Relaxed structures from a DFT study of an adlayer of OH on Mo(321)

They can include metastable forms and reference structures, such as a clean host or a free molecule. Learned potentials proposed many of the starting structures, and made any amorphous part.

A slab (H18Mo66O18), relaxed in rev-vdW-DF2 with the first 30 atoms held:
102
Lattice="9.9571 0 0 -1.9914 11.1768 0 0 0 25" pbc="T T F"
Mo 0 0 6
Mo 7.966 1.863 6
Mo 5.974 3.726 6
Mo 3.983 5.588 6
Mo 1.991 7.451 6
Mo 0 9.314 6
Mo 2.987 0.532 6.841
Mo 0.996 2.395 6.841
Mo 8.961 4.258 6.841
Mo 6.97 6.121 6.841
Mo 4.978 7.983 6.841
Mo 2.987 9.846 6.841
Mo 5.974 1.065 7.683
Mo 3.983 2.927 7.683
Mo 1.991 4.79 7.683
Mo 0 6.653 7.683
Mo 7.966 8.516 7.683
Mo 5.974 10.379 7.683
Mo 8.961 1.597 8.525
Mo 6.97 3.46 8.525
Mo 4.978 5.322 8.525
Mo 2.987 7.185 8.525
Mo 0.996 9.048 8.525
Mo -0.996 10.911 8.525
Mo 3.983 0.266 9.366
Mo 1.991 2.129 9.366
Mo 0 3.992 9.366
Mo 7.966 5.854 9.366
Mo 5.974 7.717 9.366
Mo 3.983 9.58 9.366
Mo 6.975 0.798 10.19
Mo 4.982 2.663 10.181
Mo 2.994 4.526 10.187
Mo 1.002 6.38 10.184
Mo -0.995 8.245 10.188
Mo 6.984 10.116 10.197
Mo 0.021 1.319 11.086
Mo 7.986 3.18 11.079
Mo 5.996 5.047 11.084
Mo 4.007 6.908 11.088
Mo 2.023 8.76 11.068
Mo 0.031 10.634 11.095
Mo 3.021 1.856 11.864
Mo 1.024 3.694 11.881
Mo -0.97 5.553 11.878
Mo 6.993 7.429 11.879
Mo 5.011 9.294 11.879
Mo 3.035 11.152 11.866
Mo 8.024 0.405 12.72
Mo 6.021 2.26 12.714
Mo 4.035 4.133 12.716
Mo 2.043 5.985 12.71
Mo 0.024 7.833 12.683
Mo 8.035 9.739 12.746
Mo 0.919 10.459 13.541
Mo 0.998 1.144 13.714
Mo 8.937 3.023 13.721
Mo 6.949 4.875 13.703
Mo 4.949 6.766 13.724
Mo 2.947 8.619 13.698
Mo 1.991 3.408 14.341
Mo -0.002 5.258 14.341
Mo 7.942 7.131 14.336
Mo 5.956 8.995 14.34
Mo 3.986 1.52 14.365
O 0.955 8.583 14.44
Mo 3.931 10.847 14.358
O 8.96 1.096 14.505
O 6.949 2.954 14.502
O 4.968 4.844 14.517
O 2.952 6.703 14.502
O -0.916 10.448 14.472
H 8.588 0.562 15.29
H 6.585 2.434 15.3
H 4.568 4.289 15.283
H 2.629 6.226 15.327
H 0.61 8.107 15.26
O 3.655 3.155 15.721
O -0.372 6.865 15.717
H 8.178 9.318 15.659
O 3.067 9.423 15.737
O 5.608 10.59 15.724
O 5.622 1.274 15.754
O 1.248 1.906 15.784
O 9.219 3.744 15.772
O 1.619 4.969 15.755
O 7.242 5.543 15.784
O 5.074 7.633 15.82
O 7.492 8.611 15.765
H 0.394 2.264 16.123
H 8.374 4.132 16.108
H 6.35 5.64 16.168
H 3.719 8.806 16.156
H 2.288 0.745 16.433
H 5.835 7.493 16.419
O 3.247 0.463 16.525
H 1.348 10.666 16.457
H 5.198 1.073 16.611
H 3.299 2.932 16.601
H 1.162 4.684 16.57
H -0.809 6.658 16.566
H 5.344 10.335 16.628

A slab (H18Mo66O18), relaxed in rev-vdW-DF2 with the first 30 atoms held:
102
Lattice="9.9571 0 0 -1.9914 11.1768 0 0 0 25" pbc="T T F"
Mo 0 0 6
Mo 7.966 1.863 6
Mo 5.974 3.726 6
Mo 3.983 5.588 6
Mo 1.991 7.451 6
Mo 0 9.314 6
Mo 2.987 0.532 6.841
Mo 0.996 2.395 6.841
Mo 8.961 4.258 6.841
Mo 6.97 6.121 6.841
Mo 4.978 7.983 6.841
Mo 2.987 9.846 6.841
Mo 5.974 1.065 7.683
Mo 3.983 2.927 7.683
Mo 1.991 4.79 7.683
Mo 0 6.653 7.683
Mo 7.966 8.516 7.683
Mo 5.974 10.379 7.683
Mo 8.961 1.597 8.525
Mo 6.97 3.46 8.525
Mo 4.978 5.322 8.525
Mo 2.987 7.185 8.525
Mo 0.996 9.048 8.525
Mo -0.996 10.911 8.525
Mo 3.983 0.266 9.366
Mo 1.991 2.129 9.366
Mo 0 3.992 9.366
Mo 7.966 5.854 9.366
Mo 5.974 7.717 9.366
Mo 3.983 9.58 9.366
Mo 6.984 0.814 10.179
Mo 4.989 2.664 10.186
Mo 2.995 4.521 10.182
Mo 1 6.382 10.183
Mo -0.988 8.244 10.189
Mo 6.983 10.115 10.203
Mo 0.019 1.322 11.112
Mo 7.994 3.177 11.116
Mo 6 5.041 11.078
Mo 4.008 6.904 11.067
Mo 2.017 8.768 11.062
Mo 0.037 10.632 11.061
Mo 5.013 9.289 11.844
Mo 3.025 1.85 11.883
Mo 1.024 3.713 11.89
Mo -0.966 5.543 11.899
Mo 7.011 7.428 11.879
Mo 3.03 11.171 11.874
Mo 8.006 0.396 12.725
Mo 6.056 2.296 12.731
Mo 4.045 4.129 12.72
Mo 2.055 5.993 12.695
Mo 0.053 7.853 12.697
Mo 8.048 9.729 12.708
Mo 0.94 1.143 13.52
Mo 0.998 10.482 13.646
Mo 6.955 4.864 13.729
Mo 4.952 6.715 13.664
Mo 2.963 8.622 13.657
Mo 9.028 3.002 13.859
Mo 6.013 8.952 14.298
Mo 3.942 10.899 14.251
Mo 3.969 1.531 14.375
Mo 2.033 3.4 14.418
Mo 0.03 5.287 14.353
O 2.98 6.716 14.446
Mo 7.948 7.132 14.351
O 4.97 4.829 14.483
O 0.996 8.577 14.461
O 6.989 2.935 14.554
O -0.939 10.499 14.565
O 5.906 10.967 14.88
O 9.554 1.46 15.199
H 8.621 0.496 15.27
H 4.617 4.301 15.298
H 2.649 6.208 15.271
H 0.637 8.068 15.269
H 6.618 2.444 15.354
H -0.474 10.683 15.446
O 3.745 3.182 15.749
O 1.715 5.085 15.716
O 7.12 5.691 15.728
O -0.34 6.93 15.717
O 5.116 7.526 15.665
O 3.246 9.437 15.694
O 3.085 0.024 15.781
O 5.628 1.197 15.761
O 9.092 4.034 15.841
O 7.438 8.612 15.804
H 8.127 9.302 15.752
H 0.227 1.865 15.928
H 3.885 8.815 16.122
H 7.774 5.078 16.157
H 5.785 7.002 16.166
H 1.741 10.562 16.17
O 1.353 2.59 16.488
H -0.253 3.565 16.451
H 5.339 0.878 16.635
H 3.336 3.083 16.631
H 1.487 4.761 16.611
H -0.687 6.744 16.61
H 1.845 1.79 16.761
